Relaxed structures from a DFT study of GeH4 adsorbed on bare MgO(100)

They can include metastable forms and reference structures, such as a clean host or a free molecule. Learned potentials proposed many of the starting structures, and made any amorphous part.

A slab (GeH4Mg48O48), relaxed in r2SCAN+rVV10 with the first 32 atoms held:
101
Lattice="11.8655 0 0 0 11.8655 0 0 0 21" pbc="T T F"
O 1.464 1.476 5
O 4.431 1.476 5
O 7.397 1.476 5
O 10.364 1.476 5
Mg 2.948 2.96 5.04
Mg 5.915 2.96 5.04
Mg 8.881 2.96 5.04
Mg 11.847 2.96 5.04
O 1.464 4.442 5
O 4.431 4.442 5
O 7.397 4.442 5
O 10.364 4.442 5
Mg 2.948 5.926 5.04
Mg 5.915 5.926 5.04
Mg 8.881 5.926 5.04
Mg 11.847 5.926 5.04
O 1.464 7.408 5
O 4.431 7.408 5
O 7.397 7.408 5
O 10.364 7.408 5
Mg 2.948 8.892 5.04
Mg 5.915 8.892 5.04
Mg 8.881 8.892 5.04
Mg 11.847 8.892 5.04
O 1.464 10.375 5
O 4.431 10.375 5
O 7.397 10.375 5
O 10.364 10.375 5
Mg 2.948 11.859 5.04
Mg 5.915 11.859 5.04
Mg 8.881 11.859 5.04
Mg 11.847 11.859 5.04
Mg 1.464 1.476 7.12
Mg 4.431 1.476 7.12
Mg 7.397 1.476 7.12
Mg 10.364 1.476 7.121
O 2.948 2.959 7.12
O 5.914 2.959 7.121
O 8.88 2.959 7.12
O 11.847 2.96 7.121
Mg 1.464 4.443 7.121
Mg 4.431 4.442 7.12
Mg 7.397 4.443 7.12
Mg 10.364 4.443 7.121
O 2.948 5.925 7.12
O 5.914 5.926 7.121
O 8.88 5.925 7.12
O 11.847 5.925 7.121
Mg 1.464 7.409 7.12
Mg 4.431 7.409 7.12
Mg 7.397 7.408 7.12
Mg 10.364 7.409 7.121
O 2.949 8.891 7.12
O 5.915 8.892 7.12
O 8.88 8.892 7.12
O 11.847 8.891 7.121
Mg 1.464 10.375 7.121
Mg 4.431 10.375 7.12
Mg 7.397 10.375 7.12
Mg 10.365 10.375 7.121
O 2.949 11.859 7.12
O 5.915 11.858 7.121
O 8.88 11.859 7.12
O 11.847 11.859 7.122
O 1.466 1.478 9.241
O 4.431 1.476 9.241
O 7.397 1.476 9.241
O 10.362 1.477 9.24
Mg 2.948 2.959 9.201
Mg 5.914 2.959 9.201
Mg 8.881 2.959 9.201
Mg 11.847 2.959 9.201
O 1.464 4.443 9.242
O 4.431 4.442 9.241
O 7.397 4.443 9.241
O 10.364 4.443 9.242
Mg 2.948 5.926 9.201
Mg 5.914 5.926 9.201
Mg 8.88 5.925 9.201
Mg 11.847 5.926 9.201
O 1.466 7.408 9.241
O 4.431 7.409 9.241
O 7.397 7.409 9.241
O 10.362 7.408 9.241
Mg 2.948 8.892 9.2
Mg 5.914 8.892 9.201
Mg 8.879 8.89 9.198
Mg 11.85 8.889 9.207
O 1.468 10.375 9.236
O 4.432 10.375 9.241
O 7.398 10.375 9.242
O 10.362 10.375 9.238
Mg 2.948 11.858 9.2
Mg 5.914 11.858 9.201
Mg 8.879 11.86 9.198
Mg 11.85 11.862 9.207
H 11.624 9.14 11.722
H 11.64 11.644 11.704
H 9.514 10.409 12.158
Ge 11.023 10.4 12.334
H 11.363 10.411 13.823
